Relaxed structures from a DFT study of these cases:
- (1,3-cyclohexadiene)(p-cymene)ruthenium adsorbed on bare C54-TiSi2(001)
- the reaction Ru(cymene)(chd) → C16H21Ru* + H* (by C-H scission; Ru(cymene)(chd) = (1,3-cyclohexadiene)(p-cymene)ruthenium) on bare C54-TiSi2(001)
- the reaction Ru(cymene)(chd) → Ru(cymene)* + chd* (with further changes of bonds; Ru(cymene)(chd) = (1,3-cyclohexadiene)(p-cymene)ruthenium) on bare C54-TiSi2(001)
- the reaction Ru(cymene)(chd) → Ru(chd)* + cymene* (Ru(cymene)(chd) = (1,3-cyclohexadiene)(p-cymene)ruthenium) on bare C54-TiSi2(001)

They can include metastable forms and reference structures, such as a clean host or a free molecule. Learned potentials proposed many of the starting structures, and made any amorphous part.

A slab (C16H22RuSi64Ti32), relaxed in r2SCAN+rVV10 with the first 48 atoms held:
135
Lattice="12.5473 0 0 -1.763 12.492 0 0 0 30" pbc="T T F"
Si 4.962 0.254 6
Ti 2.242 0.781 6
Si 12.07 1.307 6
Si 9.447 1.816 6
Ti 6.727 2.342 6
Si 4.008 2.869 6
Si 1.384 3.377 6
Ti 11.212 3.904 6
Si 8.493 4.43 6
Si 5.869 4.939 6
Ti 3.15 5.465 6
Si 0.43 5.992 6
Si 10.354 6.5 6
Ti 7.634 7.027 6
Si 4.915 7.553 6
Si 2.292 8.062 6
Ti -0.428 8.588 6
Si 9.4 9.115 6
Si 6.776 9.623 6
Ti 4.057 10.15 6
Si 1.338 10.676 6
Si -1.286 11.184 6
Ti 8.542 11.711 6
Si 5.822 12.238 6
Ti 0 0 8.127
Si 9.828 0.527 8.127
Si 7.204 1.035 8.127
Ti 4.485 1.562 8.127
Si 1.765 2.088 8.127
Si 11.689 2.596 8.127
Ti 8.97 3.123 8.127
Si 6.25 3.65 8.127
Si 3.627 4.158 8.127
Ti 0.907 4.684 8.127
Si 10.735 5.211 8.127
Si 8.112 5.719 8.127
Ti 5.392 6.246 8.127
Si 2.673 6.773 8.127
Si 0.049 7.281 8.127
Ti 9.877 7.808 8.127
Si 7.158 8.334 8.127
Si 4.534 8.842 8.127
Ti 1.814 9.369 8.127
Si -0.905 9.896 8.127
Si 9.019 10.404 8.127
Ti 6.299 10.93 8.127
Si 3.58 11.457 8.127
Si 0.956 11.965 8.127
Ti 6.272 -0.001 10.242
Si 0.898 1.076 10.247
Ti 2.699 3.126 10.242
Ti 11.661 6.247 10.246
Ti 8.085 9.37 10.24
Si 3.545 0.571 10.306
Ti 10.758 1.56 10.339
Si 8.059 2.057 10.26
Si 5.435 2.546 10.287
Si -0.041 3.705 10.286
Si 9.877 4.194 10.264
Ti 7.179 4.685 10.345
Si 4.482 5.175 10.26
Si 1.854 5.667 10.286
Si 8.929 6.822 10.287
Si 6.301 7.312 10.257
Ti 3.604 7.809 10.342
Si 0.908 8.296 10.252
Si 10.818 8.802 10.318
Si 5.347 9.95 10.286
Si 2.719 10.447 10.272
Ti 0.03 10.929 10.347
Si 9.882 11.406 10.279
Si 7.254 11.913 10.286
Si 11.307 0.067 12.386
Ti 8.628 0.748 12.384
Si 5.882 1.197 12.449
Ti 0.363 2.391 12.38
Si 10.24 3.078 12.399
Si 7.728 3.171 12.397
Ti 5.031 3.86 12.385
Ti 9.342 5.518 12.39
Si 6.638 6.201 12.391
Si 4.127 6.287 12.393
Ti 1.453 6.975 12.387
Si 8.475 8.153 12.431
Ti 5.736 8.623 12.382
Si 3.06 9.307 12.391
Si 0.54 9.38 12.364
Si 7.604 10.56 12.444
Ti 2.21 11.764 12.437
Si -0.471 12.489 12.35
Si 3.12 1.968 12.464
Si 2.265 4.313 12.461
Si -0.454 5.056 12.465
Si 11.265 7.409 12.478
Ti 10.378 10.089 12.473
Si 4.993 11.317 12.451
H -1.281 10.732 14.348
H 9.866 9.555 14.522
H 1.461 12.208 14.534
H 2.964 11.282 14.94
H 1.917 1.265 15.127
C 10.623 10.175 15.067
C 1.986 11.614 15.307
H -0.073 9.104 15.412
H 9.279 11.887 15.356
H 4.527 1.799 15.532
H 1.363 10.744 15.51
C -1.028 9.278 15.916
C 9.927 11.212 15.911
H 5.87 0.759 16.008
H -0.241 2.138 15.98
H 11.061 8.287 16.035
C 1.696 1.182 16.186
C 4.896 1.139 16.322
C 2.151 12.48 16.556
C 0.467 1.704 16.679
C 2.597 0.537 17.056
H 5.025 1.733 17.229
C -0.821 9.934 17.271
C 9.56 10.94 17.27
H 2.554 11.834 17.344
Ru -1.19 12.079 17.271
H 8.651 11.321 17.722
H 10.638 2.253 17.785
H 0.037 9.571 17.834
C 10.559 10.27 18.033
C 0.133 1.654 18.054
C 2.245 0.438 18.434
C 11.405 2.253 18.56
C 1.036 0.991 18.924
H 11.564 3.29 18.869
H 10.452 10.109 19.1
H 1.139 12.394 19.109
H 11.026 1.702 19.422
H 0.787 0.889 19.975

A slab (C16H22RuSi64Ti32), relaxed in r2SCAN+rVV10 with the first 48 atoms held:
135
Lattice="12.5473 0 0 -1.763 12.492 0 0 0 30" pbc="T T F"
Si 4.962 0.254 6
Ti 2.242 0.781 6
Si 12.07 1.307 6
Si 9.447 1.816 6
Ti 6.727 2.342 6
Si 4.008 2.869 6
Si 1.384 3.377 6
Ti 11.212 3.904 6
Si 8.493 4.43 6
Si 5.869 4.939 6
Ti 3.15 5.465 6
Si 0.43 5.992 6
Si 10.354 6.5 6
Ti 7.634 7.027 6
Si 4.915 7.553 6
Si 2.292 8.062 6
Ti -0.428 8.588 6
Si 9.4 9.115 6
Si 6.776 9.623 6
Ti 4.057 10.15 6
Si 1.338 10.676 6
Si -1.286 11.184 6
Ti 8.542 11.711 6
Si 5.822 12.238 6
Ti 0 0 8.127
Si 9.828 0.527 8.127
Si 7.204 1.035 8.127
Ti 4.485 1.562 8.127
Si 1.765 2.088 8.127
Si 11.689 2.596 8.127
Ti 8.97 3.123 8.127
Si 6.25 3.65 8.127
Si 3.627 4.158 8.127
Ti 0.907 4.684 8.127
Si 10.735 5.211 8.127
Si 8.112 5.719 8.127
Ti 5.392 6.246 8.127
Si 2.673 6.773 8.127
Si 0.049 7.281 8.127
Ti 9.877 7.808 8.127
Si 7.158 8.334 8.127
Si 4.534 8.842 8.127
Ti 1.814 9.369 8.127
Si -0.905 9.896 8.127
Si 9.019 10.404 8.127
Ti 6.299 10.93 8.127
Si 3.58 11.457 8.127
Si 0.956 11.965 8.127
Si 0.919 1.054 10.234
Si 8.043 2.099 10.237
Ti 2.692 3.124 10.224
Si 9.895 4.181 10.24
Ti -0.863 6.221 10.233
Si 8.947 6.764 10.235
Si 10.819 8.769 10.244
Si 7.233 11.954 10.237
Ti 6.27 0.029 10.261
Si 3.551 0.545 10.336
Ti 10.761 1.558 10.337
Si 5.418 2.586 10.289
Si -0.033 3.677 10.282
Ti 7.182 4.682 10.284
Si 4.471 5.198 10.26
Si 1.864 5.666 10.278
Si 6.311 7.299 10.27
Ti 3.594 7.824 10.329
Si 0.906 8.302 10.279
Ti 8.102 9.371 10.341
Si 5.334 9.967 10.305
Si 9.885 11.447 10.253
Si 2.726 10.426 10.391
Ti 0.013 10.895 10.401
Ti 8.614 0.8 12.293
Si 10.236 3.06 12.349
Si 4.125 6.378 12.344
Si 8.698 7.917 12.32
Ti 10.368 10.08 12.278
Si -0.499 12.441 12.328
Si 11.264 -0.001 12.445
Si 5.831 1.378 12.404
Si 3.115 1.932 12.412
Ti 0.365 2.346 12.37
Si 7.685 3.249 12.369
Ti 4.98 3.918 12.415
Si 2.207 4.298 12.436
Si -0.437 4.996 12.426
Ti 9.387 5.468 12.384
Si 6.695 6.1 12.361
Ti 1.406 6.942 12.374
Si 11.299 7.495 12.396
Ti 5.845 8.618 12.432
Si 3.027 9.158 12.525
Si 7.546 10.734 12.526
Si 5.02 11.403 12.466
Si 0.504 9.374 12.574
Ti 2.257 11.835 12.616
H 6.247 7.824 14.057
C 7.039 9.947 14.343
Ru 4.302 10.218 14.304
H 0.869 7.303 14.574
C 6.009 8.808 14.583
C 0.358 9.923 14.625
C 0.447 11.389 14.741
H -0.479 11.957 14.733
H -0.658 9.556 14.808
H 8.019 9.725 14.813
H 6.449 12.092 14.772
C 6.239 11.046 15.001
H 2.486 1.513 15.214
C 1.585 12.02 15.174
H 4.245 1.479 15.409
C 1.361 9.18 15.383
H 3.215 7.116 15.466
C 2.741 11.232 15.54
C 3.317 0.954 15.643
C 1.132 7.706 15.583
C 2.5 9.815 15.813
H -1.004 7.874 16.036
C 6.043 8.321 16.025
H 2.129 5.862 16.082
C 2.34 6.933 16.093
H 5.282 7.549 16.163
H 7.013 7.845 16.227
C 5.521 10.742 16.165
H 3.349 11.766 16.257
C -0.105 7.405 16.436
H -0.281 6.328 16.471
H 3.161 9.29 16.492
H 3.202 0.956 16.734
H 5.136 11.587 16.727
C 5.806 9.505 16.969
H 2.581 7.215 17.122
H 0.049 7.767 17.456
H 6.686 9.681 17.603
H 4.983 9.299 17.659

A slab (C16H22RuSi64Ti32), relaxed in r2SCAN+rVV10 with the first 48 atoms held:
135
Lattice="12.5473 0 0 -1.763 12.492 0 0 0 30" pbc="T T F"
Si 4.962 0.254 6
Ti 2.242 0.781 6
Si 12.07 1.307 6
Si 9.447 1.816 6
Ti 6.727 2.342 6
Si 4.008 2.869 6
Si 1.384 3.377 6
Ti 11.212 3.904 6
Si 8.493 4.43 6
Si 5.869 4.939 6
Ti 3.15 5.465 6
Si 0.43 5.992 6
Si 10.354 6.5 6
Ti 7.634 7.027 6
Si 4.915 7.553 6
Si 2.292 8.062 6
Ti -0.428 8.588 6
Si 9.4 9.115 6
Si 6.776 9.623 6
Ti 4.057 10.15 6
Si 1.338 10.676 6
Si -1.286 11.184 6
Ti 8.542 11.711 6
Si 5.822 12.238 6
Ti 0 0 8.127
Si 9.828 0.527 8.127
Si 7.204 1.035 8.127
Ti 4.485 1.562 8.127
Si 1.765 2.088 8.127
Si 11.689 2.596 8.127
Ti 8.97 3.123 8.127
Si 6.25 3.65 8.127
Si 3.627 4.158 8.127
Ti 0.907 4.684 8.127
Si 10.735 5.211 8.127
Si 8.112 5.719 8.127
Ti 5.392 6.246 8.127
Si 2.673 6.773 8.127
Si 0.049 7.281 8.127
Ti 9.877 7.808 8.127
Si 7.158 8.334 8.127
Si 4.534 8.842 8.127
Ti 1.814 9.369 8.127
Si -0.905 9.896 8.127
Si 9.019 10.404 8.127
Ti 6.299 10.93 8.127
Si 3.58 11.457 8.127
Si 0.956 11.965 8.127
Ti 6.276 0 10.246
Ti 2.698 3.123 10.244
Ti -0.879 6.248 10.238
Ti 8.087 9.366 10.247
Si 9.89 11.412 10.249
Si 3.531 0.579 10.286
Si 0.908 1.08 10.278
Ti 10.755 1.562 10.338
Si 8.068 2.056 10.259
Si 5.429 2.543 10.285
Si -0.036 3.686 10.32
Si 9.876 4.209 10.257
Ti 7.178 4.684 10.348
Si 4.484 5.181 10.258
Si 1.856 5.668 10.287
Si 8.936 6.816 10.309
Si 6.304 7.315 10.26
Ti 3.603 7.807 10.347
Si 0.902 8.308 10.262
Si 10.825 8.791 10.286
Si 5.351 9.947 10.289
Si 2.723 10.442 10.26
Ti 0.026 10.934 10.343
Si 7.245 11.911 10.286
Si 11.247 0.011 12.35
Si 10.2 3.066 12.339
Ti 8.584 0.721 12.374
Si 3.171 1.924 12.434
Si 7.68 3.142 12.397
Ti 5.039 3.867 12.377
Si 2.27 4.33 12.445
Si -0.423 5.093 12.439
Ti 9.36 5.504 12.443
Si 6.667 6.215 12.391
Si 4.153 6.291 12.396
Ti 1.463 6.995 12.381
Si 11.254 7.468 12.432
Ti 5.758 8.638 12.385
Si 3.08 9.337 12.394
Si 0.569 9.429 12.4
Ti 10.419 10.102 12.389
Ti 2.169 11.758 12.389
Si -0.532 12.425 12.394
Si 5.837 1.176 12.469
Ti 0.379 2.383 12.484
Si 8.508 8.199 12.472
Si 7.673 10.545 12.476
Si 4.906 11.313 12.471
H -0.108 3.335 14.356
H 9.136 6.286 14.612
H 9.701 4.565 14.804
C 0.056 2.469 15.023
H 9.906 12.095 15.128
H 10.522 1.935 15.19
C 9.461 5.504 15.322
H 11.459 6.225 15.366
H 2.145 2.973 15.508
C 11.513 1.704 15.582
C 1.285 2.361 15.753
C 11.725 0.27 16.003
H 8.59 5.321 15.955
H 9.981 8.098 15.984
C 10.659 6.043 16.094
H -0.574 11.941 16.149
C 0.527 0.121 16.714
C 10.303 7.384 16.747
H 9.14 12.468 16.661
C 1.197 1.472 16.869
Ru -0.244 3.096 17.023
H 0.648 5.971 17.043
C 11.212 5.098 17.134
H 11.16 7.808 17.274
H 9.448 3.873 17.394
C 0.022 5.236 17.537
H 9.489 7.26 17.467
H 2.041 1.492 17.555
C 10.453 4.073 17.743
H -1.368 12.16 17.7
C 0.557 4.448 18.586
C 10.986 3.26 18.786
H 1.598 4.56 18.867
H 10.38 2.48 19.228
C -0.229 3.45 19.222
H 1.425 2.461 20.166
H -0.12 1.616 20.328
C 0.353 2.598 20.307
H 0.2 3.069 21.282

A slab (C16H22RuSi64Ti32), relaxed in r2SCAN+rVV10 with the first 48 atoms held:
135
Lattice="12.5473 0 0 -1.763 12.492 0 0 0 30" pbc="T T F"
Si 4.962 0.254 6
Ti 2.242 0.781 6
Si 12.07 1.307 6
Si 9.447 1.816 6
Ti 6.727 2.342 6
Si 4.008 2.869 6
Si 1.384 3.377 6
Ti 11.212 3.904 6
Si 8.493 4.43 6
Si 5.869 4.939 6
Ti 3.15 5.465 6
Si 0.43 5.992 6
Si 10.354 6.5 6
Ti 7.634 7.027 6
Si 4.915 7.553 6
Si 2.292 8.062 6
Ti -0.428 8.588 6
Si 9.4 9.115 6
Si 6.776 9.623 6
Ti 4.057 10.15 6
Si 1.338 10.676 6
Si -1.286 11.184 6
Ti 8.542 11.711 6
Si 5.822 12.238 6
Ti 0 0 8.127
Si 9.828 0.527 8.127
Si 7.204 1.035 8.127
Ti 4.485 1.562 8.127
Si 1.765 2.088 8.127
Si 11.689 2.596 8.127
Ti 8.97 3.123 8.127
Si 6.25 3.65 8.127
Si 3.627 4.158 8.127
Ti 0.907 4.684 8.127
Si 10.735 5.211 8.127
Si 8.112 5.719 8.127
Ti 5.392 6.246 8.127
Si 2.673 6.773 8.127
Si 0.049 7.281 8.127
Ti 9.877 7.808 8.127
Si 7.158 8.334 8.127
Si 4.534 8.842 8.127
Ti 1.814 9.369 8.127
Si -0.905 9.896 8.127
Si 9.019 10.404 8.127
Ti 6.299 10.93 8.127
Si 3.58 11.457 8.127
Si 0.956 11.965 8.127
Ti 6.271 0.002 10.24
Si 8.07 2.047 10.229
Ti 2.706 3.109 10.23
Si 4.483 5.183 10.25
Si 6.303 7.314 10.239
Si 9.867 11.439 10.248
Si 3.538 0.566 10.288
Si 0.924 1.052 10.264
Ti 10.756 1.557 10.311
Si 5.431 2.544 10.284
Si -0.042 3.684 10.303
Si 9.884 4.215 10.296
Ti 7.17 4.691 10.338
Si 1.838 5.663 10.316
Ti -0.871 6.243 10.337
Si 8.957 6.767 10.331
Ti 3.607 7.811 10.344
Si 0.899 8.312 10.266
Si 10.829 8.785 10.293
Ti 8.095 9.365 10.255
Si 5.352 9.95 10.279
Si 2.716 10.449 10.251
Ti 0.019 10.934 10.293
Si 7.24 11.928 10.273
Si 10.255 3.027 12.345
Si 7.68 3.146 12.313
Si 6.673 6.24 12.345
Si 0.496 9.498 12.346
Si 11.294 0.081 12.362
Ti 8.598 0.763 12.366
Si 3.136 1.907 12.433
Ti 0.411 2.342 12.415
Ti 4.997 3.86 12.366
Si 2.26 4.271 12.431
Si 4.106 6.277 12.366
Si 8.64 8.094 12.38
Ti 5.789 8.645 12.36
Si 3.064 9.337 12.357
Ti 10.382 10.131 12.361
Si 7.614 10.651 12.399
Si 4.966 11.301 12.446
Ti 2.201 11.755 12.401
Si -0.483 12.358 12.377
Si 5.842 1.191 12.458
Ti 1.412 7.01 12.466
Si -0.402 4.906 12.566
Si 11.263 7.574 12.633
Ti 9.367 5.491 12.655
H 2.39 7.037 14.168
Ru -0.432 6.212 14.453
H 0.086 3.075 14.572
H 8.487 3.222 14.883
H 7.354 5.426 14.914
C 1.505 6.962 14.876
H 10.358 1.908 15.094
C 9.064 4.105 15.125
H 1.86 4.862 15.137
C 8.423 5.374 15.08
H 1.315 9.139 15.089
H 7.453 7.853 15.206
H 0.141 1.412 15.292
H 9.021 8.655 15.386
C -0.153 2.452 15.451
C 9.108 6.51 15.498
C 10.341 3.944 15.629
C 1.395 5.733 15.597
C 1.258 8.201 15.631
C 8.413 7.811 15.723
C 10.906 2.554 15.795
C 10.457 6.377 15.926
C 11.059 5.083 16.079
H 0.478 2.86 16.245
H 10.874 7.224 16.467
H 11.834 4.923 16.814
H 8.229 7.945 16.794
C 0.933 8.206 16.934
C 1.52 5.77 17.104
C 10.651 2.029 17.212
H 11.034 1.012 17.317
H 2.594 5.819 17.336
H 9.585 2.024 17.442
H 0.709 9.153 17.416
H 1.17 4.836 17.557
C 0.827 6.966 17.759
H -0.233 6.744 17.946
H 11.154 2.659 17.951
H 1.252 7.145 18.752

A slab (C16H22RuSi64Ti32), relaxed in r2SCAN+rVV10 with the first 48 atoms held:
135
Lattice="12.5473 0 0 -1.763 12.492 0 0 0 30" pbc="T T F"
Si 4.962 0.254 6
Ti 2.242 0.781 6
Si 12.07 1.307 6
Si 9.447 1.816 6
Ti 6.727 2.342 6
Si 4.008 2.869 6
Si 1.384 3.377 6
Ti 11.212 3.904 6
Si 8.493 4.43 6
Si 5.869 4.939 6
Ti 3.15 5.465 6
Si 0.43 5.992 6
Si 10.354 6.5 6
Ti 7.634 7.027 6
Si 4.915 7.553 6
Si 2.292 8.062 6
Ti -0.428 8.588 6
Si 9.4 9.115 6
Si 6.776 9.623 6
Ti 4.057 10.15 6
Si 1.338 10.676 6
Si -1.286 11.184 6
Ti 8.542 11.711 6
Si 5.822 12.238 6
Ti 0 0 8.127
Si 9.828 0.527 8.127
Si 7.204 1.035 8.127
Ti 4.485 1.562 8.127
Si 1.765 2.088 8.127
Si 11.689 2.596 8.127
Ti 8.97 3.123 8.127
Si 6.25 3.65 8.127
Si 3.627 4.158 8.127
Ti 0.907 4.684 8.127
Si 10.735 5.211 8.127
Si 8.112 5.719 8.127
Ti 5.392 6.246 8.127
Si 2.673 6.773 8.127
Si 0.049 7.281 8.127
Ti 9.877 7.808 8.127
Si 7.158 8.334 8.127
Si 4.534 8.842 8.127
Ti 1.814 9.369 8.127
Si -0.905 9.896 8.127
Si 9.019 10.404 8.127
Ti 6.299 10.93 8.127
Si 3.58 11.457 8.127
Si 0.956 11.965 8.127
Ti 6.268 0 10.244
Si 8.069 2.043 10.248
Ti 2.692 3.127 10.24
Ti 11.661 6.246 10.246
Si 6.284 7.331 10.244
Ti 8.091 9.372 10.244
Si 3.537 0.58 10.288
Si 0.908 1.067 10.26
Ti 10.761 1.56 10.345
Si 5.421 2.559 10.322
Si -0.043 3.704 10.287
Si 9.878 4.187 10.264
Si 4.486 5.165 10.287
Si 1.859 5.667 10.288
Si 8.931 6.827 10.289
Ti 3.601 7.805 10.341
Si 0.905 8.299 10.262
Si 10.826 8.792 10.29
Si 5.351 9.951 10.287
Si 2.723 10.437 10.262
Ti 0.026 10.931 10.346
Si 9.877 11.418 10.261
Si 7.248 11.911 10.288
Ti 7.186 4.684 10.35
Si 6.677 6.251 12.343
Si 11.292 0.037 12.394
Ti 8.608 0.727 12.388
Si 3.115 1.933 12.439
Ti 0.343 2.379 12.382
Si 7.692 3.125 12.354
Si 10.209 3.067 12.403
Si 2.215 4.31 12.444
Ti 9.346 5.513 12.377
Si 4.152 6.318 12.399
Ti 1.457 6.983 12.391
Ti 5.752 8.643 12.385
Si 3.072 9.318 12.393
Si 0.561 9.409 12.394
Ti 10.421 10.101 12.389
Ti 2.182 11.757 12.384
Si -0.504 12.456 12.397
Si 5.86 1.166 12.47
Ti 5.012 3.855 12.489
Si -0.452 5.064 12.465
Si 11.259 7.424 12.472
Si 8.505 8.198 12.47
Si 7.662 10.546 12.468
Si 4.933 11.305 12.462
H 8.661 5.423 14.431
H 3.919 0.793 15.054
H 5.765 5.695 15.117
H 3.913 4.072 15.209
C 4.932 3.716 15.327
C 6.007 4.658 15.301
C 8.482 5.279 15.528
H 10.165 3.892 15.635
C 7.349 4.283 15.61
H 7.249 7.087 15.578
C 5.162 2.375 15.774
C 7.563 2.904 15.921
H 8.954 7.348 15.906
C 4.038 1.409 15.954
C 6.511 1.966 15.969
H 3.093 1.928 16.121
C 9.783 4.78 16.143
H 10.547 5.554 16.066
C 8.124 6.658 16.069
H 8.556 2.57 16.19
H 6.72 0.944 16.265
H 4.233 0.744 16.796
H 7.919 6.587 17.138
H 9.63 4.544 17.2
Ru 6.023 3.709 17.291
H 4.493 5.961 18.073
C 5.194 5.272 18.539
H 3.626 3.707 18.817
C 4.67 3.99 18.909
H 6.635 6.81 18.947
C 7.01 3.55 19.196
H 7.801 2.809 19.284
C 5.668 3.049 19.286
H 8.299 5.249 19.308
C 6.235 5.918 19.435
H 5.425 2.013 19.495
C 7.355 4.918 19.75
H 5.756 6.267 20.358
H 7.532 4.853 20.831

A slab (C16H22RuSi64Ti32), relaxed in r2SCAN+rVV10 with the first 48 atoms held:
135
Lattice="12.5473 0 0 -1.763 12.492 0 0 0 30" pbc="T T F"
Si 4.962 0.254 6
Ti 2.242 0.781 6
Si 12.07 1.307 6
Si 9.447 1.816 6
Ti 6.727 2.342 6
Si 4.008 2.869 6
Si 1.384 3.377 6
Ti 11.212 3.904 6
Si 8.493 4.43 6
Si 5.869 4.939 6
Ti 3.15 5.465 6
Si 0.43 5.992 6
Si 10.354 6.5 6
Ti 7.634 7.027 6
Si 4.915 7.553 6
Si 2.292 8.062 6
Ti -0.428 8.588 6
Si 9.4 9.115 6
Si 6.776 9.623 6
Ti 4.057 10.15 6
Si 1.338 10.676 6
Si -1.286 11.184 6
Ti 8.542 11.711 6
Si 5.822 12.238 6
Ti 0 0 8.127
Si 9.828 0.527 8.127
Si 7.204 1.035 8.127
Ti 4.485 1.562 8.127
Si 1.765 2.088 8.127
Si 11.689 2.596 8.127
Ti 8.97 3.123 8.127
Si 6.25 3.65 8.127
Si 3.627 4.158 8.127
Ti 0.907 4.684 8.127
Si 10.735 5.211 8.127
Si 8.112 5.719 8.127
Ti 5.392 6.246 8.127
Si 2.673 6.773 8.127
Si 0.049 7.281 8.127
Ti 9.877 7.808 8.127
Si 7.158 8.334 8.127
Si 4.534 8.842 8.127
Ti 1.814 9.369 8.127
Si -0.905 9.896 8.127
Si 9.019 10.404 8.127
Ti 6.299 10.93 8.127
Si 3.58 11.457 8.127
Si 0.956 11.965 8.127
Si 0.908 1.065 10.243
Ti 2.701 3.111 10.244
Si 9.877 4.196 10.25
Ti 11.661 6.234 10.232
Si 0.895 8.282 10.245
Ti 6.268 0.008 10.275
Si 3.558 0.547 10.311
Ti 10.765 1.571 10.326
Si 8.06 2.077 10.253
Si 5.439 2.565 10.286
Si -0.039 3.696 10.285
Ti 7.17 4.707 10.341
Si 4.474 5.19 10.259
Si 1.851 5.658 10.279
Si 8.916 6.815 10.27
Si 6.294 7.336 10.275
Ti 3.593 7.795 10.31
Si 10.803 8.79 10.302
Ti 8.102 9.38 10.259
Si 5.358 9.953 10.303
Si 2.726 10.406 10.313
Ti 0.022 10.913 10.341
Si 9.897 11.422 10.26
Si 7.263 11.938 10.264
Si -0.416 12.476 12.334
Si 11.341 0.073 12.362
Ti 8.679 0.799 12.365
Si 5.866 1.346 12.421
Ti 0.378 2.38 12.383
Si 10.261 3.098 12.38
Si 7.732 3.211 12.37
Ti 5.024 3.897 12.397
Si 2.267 4.296 12.447
Si -0.524 5.02 12.447
Ti 9.323 5.508 12.381
Si 6.603 6.224 12.416
Si 4.059 6.314 12.356
Ti 1.354 6.908 12.378
Si 8.545 8.081 12.391
Ti 5.71 8.676 12.433
Si 2.932 9.112 12.418
Si 0.426 9.315 12.378
Ti 10.378 10.103 12.434
Si 7.617 10.709 12.389
Si 3.158 1.934 12.481
Si 11.227 7.389 12.457
Si 5.081 11.408 12.525
Ti 2.329 11.768 12.452
Ru 4.083 10.119 14.13
H 10.193 9.22 14.638
H 10.775 10.954 14.563
H 0.431 11.834 14.846
H 6.449 8.613 15.208
H 0.041 9.377 15.214
C 10.582 10.08 15.209
H 2.512 9.678 15.35
H 6.514 11.12 15.364
H 4.246 7.463 15.452
C 5.566 9.17 15.515
C 4.328 8.523 15.666
C 5.632 10.592 15.708
H 3.101 1.361 15.889
H 9.782 10.389 15.888
C 0.415 11.925 15.931
C -0.697 9.68 15.971
H 11.246 7.631 16.242
C 3.148 9.26 16.221
C 4.534 11.263 16.225
H 4.56 12.343 16.303
C 2.689 0.577 16.518
H 2.437 8.586 16.71
C -0.123 10.882 16.69
C -0.978 8.474 16.856
C 3.531 10.483 17.044
H 2.644 11.081 17.245
H -0.09 8.168 17.413
H 10.775 8.685 17.578
C 2.688 0.724 17.908
H 3.963 10.19 18.011
C -0.117 11.026 18.074
H 4.227 2.206 18.16
H 2.594 2.829 18.326
C 3.232 1.969 18.544
H -0.515 10.241 18.706
C 0.4 12.175 18.67
H 3.299 1.868 19.627
H 0.396 12.26 19.752

A slab (C16H22RuSi64Ti32), relaxed in r2SCAN+rVV10 with the first 48 atoms held:
135
Lattice="12.5473 0 0 -1.763 12.492 0 0 0 30" pbc="T T F"
Si 4.962 0.254 6
Ti 2.242 0.781 6
Si 12.07 1.307 6
Si 9.447 1.816 6
Ti 6.727 2.342 6
Si 4.008 2.869 6
Si 1.384 3.377 6
Ti 11.212 3.904 6
Si 8.493 4.43 6
Si 5.869 4.939 6
Ti 3.15 5.465 6
Si 0.43 5.992 6
Si 10.354 6.5 6
Ti 7.634 7.027 6
Si 4.915 7.553 6
Si 2.292 8.062 6
Ti -0.428 8.588 6
Si 9.4 9.115 6
Si 6.776 9.623 6
Ti 4.057 10.15 6
Si 1.338 10.676 6
Si -1.286 11.184 6
Ti 8.542 11.711 6
Si 5.822 12.238 6
Ti 0 0 8.127
Si 9.828 0.527 8.127
Si 7.204 1.035 8.127
Ti 4.485 1.562 8.127
Si 1.765 2.088 8.127
Si 11.689 2.596 8.127
Ti 8.97 3.123 8.127
Si 6.25 3.65 8.127
Si 3.627 4.158 8.127
Ti 0.907 4.684 8.127
Si 10.735 5.211 8.127
Si 8.112 5.719 8.127
Ti 5.392 6.246 8.127
Si 2.673 6.773 8.127
Si 0.049 7.281 8.127
Ti 9.877 7.808 8.127
Si 7.158 8.334 8.127
Si 4.534 8.842 8.127
Ti 1.814 9.369 8.127
Si -0.905 9.896 8.127
Si 9.019 10.404 8.127
Ti 6.299 10.93 8.127
Si 3.58 11.457 8.127
Si 0.956 11.965 8.127
Si 5.402 2.601 10.243
Ti 2.685 3.129 10.229
Si 4.464 5.209 10.241
Ti 11.653 6.234 10.23
Si 0.916 8.265 10.218
Ti 8.118 9.367 10.23
Si 9.902 11.429 10.249
Ti 6.295 0.002 10.303
Si 0.916 1.056 10.255
Ti 10.756 1.573 10.336
Si 8.056 2.081 10.266
Si -0.043 3.697 10.283
Si 9.871 4.208 10.251
Ti 7.17 4.694 10.329
Si 1.838 5.671 10.263
Si 8.914 6.823 10.288
Si 6.305 7.334 10.267
Ti 3.588 7.809 10.323
Si 10.808 8.788 10.283
Si 5.362 9.934 10.324
Si 2.755 10.411 10.346
Si 7.26 11.908 10.269
Si 3.567 0.557 10.372
Ti 0.031 10.924 10.355
Ti 8.699 0.79 12.342
Si 4.083 6.331 12.332
Si 0.406 9.277 12.314
Si 11.355 0.062 12.371
Si 5.84 1.412 12.356
Ti 0.359 2.373 12.379
Si 10.246 3.116 12.381
Si 7.737 3.219 12.425
Ti 4.983 3.913 12.362
Si 2.217 4.363 12.406
Si -0.496 5.014 12.433
Ti 9.33 5.525 12.398
Si 6.639 6.171 12.367
Ti 1.358 6.929 12.357
Si 8.511 8.184 12.447
Ti 10.388 10.11 12.369
Si 7.689 10.615 12.399
Si -0.412 12.488 12.371
Si 3.125 2.05 12.51
Si 11.203 7.406 12.454
Ti 5.77 8.614 12.476
Si 2.921 9.122 12.473
Si 5.196 11.27 12.508
Ti 2.432 11.751 12.599
H 5.284 0.514 13.496
Ru 4.047 10.191 14.227
H 5.815 7.803 14.479
H 11.043 10.105 14.479
H 1.078 9.651 14.681
C 2.358 11.349 14.946
H 3.362 7.452 15.002
C 5.2 8.565 15.004
C 1.111 10.681 15.023
H 6.769 10.086 15.173
H 6.248 0.548 15.269
H 5.242 2 15.449
C 3.858 8.312 15.448
C 5.788 9.769 15.51
C -1.33 10.382 15.55
H 9.787 12.024 15.496
C 4.139 0.155 15.551
C -0.068 11.216 15.556
C 5.384 0.966 15.779
H -0.313 8.475 15.868
H 9.104 10.46 15.952
C 1.749 0.023 16.051
C 2.958 0.704 16.06
C 9.978 11.106 16.054
H 10.499 8.44 16.187
C -1.146 9.049 16.276
C 4.963 10.564 16.32
H 0.865 0.503 16.451
H 2.996 1.703 16.485
H 5.333 11.556 16.554
H 5.604 0.999 16.852
H 2.367 8.608 16.946
C 3.458 8.621 16.87
H 10.088 11.358 17.112
H -0.95 9.231 17.336
C 4.008 9.978 17.328
H 3.817 7.82 17.531
H 3.19 10.683 17.497
H 4.528 9.876 18.29
